Relaxed point defects in Ag2HgGeSeS3 (Cm)

Each is one defect in a periodic cell, named by the atoms that it adds and removes. Nearby atoms may have rearranged, and its site needn't be the most stable one. Unless it was free, the lattice is the bulk crystal's, which may come from another functional.

Ge in place of one Ag atom (Ag11Ge7Hg6S18Se6, charge +1), loosely relaxed in r2SCAN:
48
Lattice="-8.0714 3.9876 5.8856 8.1866 -3.9876 5.8983 8.129 7.9752 0.0064" pbc="T T T"
S 6.216 6.228 1.477
S 2.098 2.259 1.553
Hg 1.9 -0.038 2.903
Hg 5.944 4.019 2.888
Ge 1.995 4.055 2.917
Ge 6.064 7.981 2.867
S 4.228 7.977 4.124
S 4.218 0.001 4.173
S 8.25 3.946 4.169
S 0.159 3.989 4.184
Se 11.888 3.927 4.392
Se -4.382 3.958 4.39
Se 3.817 4.051 4.44
Se -0.253 7.991 4.405
Se 7.868 7.978 4.415
Se 7.89 -0.105 4.466
Ag 4.35 -1.879 5.798
Ag 0.185 10.276 5.814
Ge 8.244 -2.327 5.899
Ag 4.261 1.837 5.874
Ag 0.182 2.177 5.912
Ag 8.331 2.161 5.926
Ag 0.116 5.792 5.918
Ag 8.355 5.761 5.89
Ag -3.924 6.149 5.904
Ag 4.205 9.726 5.905
Ag 12.395 1.761 5.971
Ag 4.2 6.254 5.956
S 2.183 1.797 7.349
S 6.241 5.746 7.331
S 10.373 6.184 7.301
S 6.214 -2.127 7.427
S 10.304 1.813 7.413
S -1.921 2.208 7.356
S 6.233 2.228 7.379
S -1.923 5.751 7.431
S 2.106 6.168 7.398
S 2.123 9.747 7.374
Hg 5.83 7.949 8.614
Ge 2.06 -0.022 8.653
Ge -2.048 3.949 8.76
Hg 2.033 3.963 8.787
Ge 6.12 4.01 8.752
Hg 10.064 4.054 8.761
Ge 1.984 7.963 8.75
Hg 6.025 0.168 8.889
S 8.28 7.896 9.816
S 4.313 3.989 10.076

Ge in place of one Ag atom (Ag11Ge7Hg6S18Se6, charge +2, atomic moments summing to 0.7 μB), loosely relaxed in r2SCAN:
48
Lattice="-8.0714 3.9876 5.8856 8.1866 -3.9876 5.8983 8.129 7.9752 0.0064" pbc="T T T"
S 1.998 2.188 1.476
S 6.22 6.171 1.457
Ge 6.12 7.926 2.828
Hg 1.911 -0.206 2.936
Hg 5.926 3.983 2.858
Ge 1.939 4.05 2.853
S 8.234 3.953 4.141
S 4.271 7.978 4.066
S 4.205 0.001 4.17
S 0.132 3.988 4.154
Se 7.907 0.012 4.432
Se -4.305 3.873 4.401
Se 3.767 4.008 4.368
Se -0.223 7.95 4.38
Se 7.891 7.997 4.405
Se 11.85 4.004 4.459
Ge 8.224 -2.088 5.846
Ag 0.183 10.156 5.824
Ag 4.271 -1.769 5.943
Ag 4.191 1.839 5.875
Ag 12.404 1.811 5.911
Ag 0.193 2.206 5.903
Ag 8.32 2.23 5.941
Ag 0.124 5.77 5.932
Ag 8.292 5.763 5.862
Ag -3.983 6.058 5.898
Ag 4.243 6.22 5.879
Ag 4.282 9.615 5.945
S 6.29 -2.168 7.341
S 6.194 2.278 7.335
S 2.158 9.688 7.336
S 2.156 1.807 7.406
S 10.307 1.8 7.363
S -1.875 2.163 7.4
S -1.948 5.729 7.401
S 6.236 5.807 7.391
S 2.143 6.169 7.376
S 10.265 6.232 7.369
Ge 2.086 0.02 8.745
Ge -2.073 3.94 8.74
Hg 10.096 4.019 8.742
Hg 5.809 7.953 8.72
Hg 2.135 4.009 8.763
Ge 6.127 4.025 8.763
Ge 1.997 7.943 8.758
Hg 6.03 0.252 8.868
S 0.203 0.047 10.064
S 4.344 3.96 10.118

Ge in place of one Hg atom (Ag12Ge7Hg5S18Se6, charge +2), relaxed in r2SCAN:
48
Lattice="-8.0714 3.9876 5.8856 8.1866 -3.9876 5.8983 8.129 7.9752 0.0064" pbc="T T T"
S 6.186 6.178 1.443
S 2.103 1.947 1.602
Ge 6.111 7.996 2.737
Ge 2.078 0 2.859
Hg 5.958 3.999 2.872
Ge 1.969 3.926 2.972
Ge 10.11 4.053 2.973
S 4.042 0.014 4.08
S 4.362 7.963 4.121
S 0.125 3.954 4.192
S 8.263 4.008 4.196
Se 8.179 7.955 4.222
Se 7.743 0.005 4.393
Se -4.331 3.989 4.359
Se 3.827 3.966 4.431
Se 11.955 4.017 4.448
Se -0.244 7.958 4.378
Ag -3.935 6.154 5.848
Ag 4.176 9.8 5.838
Ag 8.352 -2.192 5.89
Ag 4.19 -1.755 5.919
Ag 4.161 1.782 5.946
Ag 12.356 1.767 5.906
Ag 0.139 2.116 5.898
Ag 8.331 2.178 5.913
Ag 0.184 5.789 5.908
Ag 8.306 5.806 5.936
Ag 4.224 6.192 5.9
Ag 0.209 10.155 5.876
S 6.248 -2.151 7.33
S -1.975 2.152 7.344
S 6.214 2.216 7.346
S -1.947 5.781 7.34
S 10.282 1.618 7.388
S 2.104 1.811 7.413
S 6.209 5.773 7.369
S 10.283 6.176 7.415
S 2.142 6.355 7.384
S 2.155 10.018 7.49
Ge -2.056 3.968 8.635
Ge 2.019 0.005 8.749
Hg 5.996 0.057 8.74
Ge 6.097 3.989 8.738
Hg 10.114 3.93 8.762
Hg 1.907 4.062 8.782
Hg 6.038 7.923 8.799
S 0.206 0.004 10.043
S 4.252 3.995 10.019

Ge in place of one Hg atom (Ag12Ge7Hg5S18Se6, charge +1, atomic moments summing to 0.7 μB), loosely relaxed in r2SCAN:
48
Lattice="-8.0714 3.9876 5.8856 8.1866 -3.9876 5.8983 8.129 7.9752 0.0064" pbc="T T T"
S 6.154 6.194 1.467
S 2.098 2.06 1.568
Ge 6.014 7.989 2.804
Ge 2.056 0 2.941
Ge 1.976 3.958 2.9
Hg 5.965 3.997 2.866
Ge 10.109 4.022 2.909
S 4.221 0.008 4.126
S 4.231 7.982 4.149
S 0.146 3.963 4.159
S 8.276 4.004 4.168
Se 7.935 7.96 4.286
Se 7.851 -0.021 4.395
Se -4.325 3.989 4.36
Se 3.815 3.979 4.401
Se 11.942 3.99 4.415
Se -0.26 7.988 4.388
Ag 8.334 -2.228 5.922
Ag 4.191 -1.773 5.892
Ag 4.193 1.784 5.916
Ag 12.352 1.769 5.905
Ag 0.165 2.119 5.87
Ag 8.303 2.183 5.889
Ag 0.173 5.791 5.875
Ag 8.294 5.811 5.908
Ag -3.92 6.138 5.887
Ag 4.227 6.181 5.898
Ag 4.187 9.81 5.882
Ag 0.197 10.189 5.905
S 6.211 -2.187 7.347
S -1.924 2.182 7.348
S 10.272 1.708 7.379
S 2.131 1.801 7.386
S 6.217 2.217 7.359
S -1.904 5.776 7.359
S 6.21 5.774 7.376
S 10.272 6.189 7.389
S 2.141 6.273 7.373
S 2.15 9.904 7.459
Ge 2.03 0.006 8.735
Hg 6.02 0.026 8.737
Ge -1.992 3.976 8.688
Ge 6.1 3.991 8.744
Hg 1.97 4.036 8.778
Hg 10.087 3.957 8.773
Hg 6.032 7.962 8.779
S 0.215 0.001 10.032
S 4.278 3.971 10.046
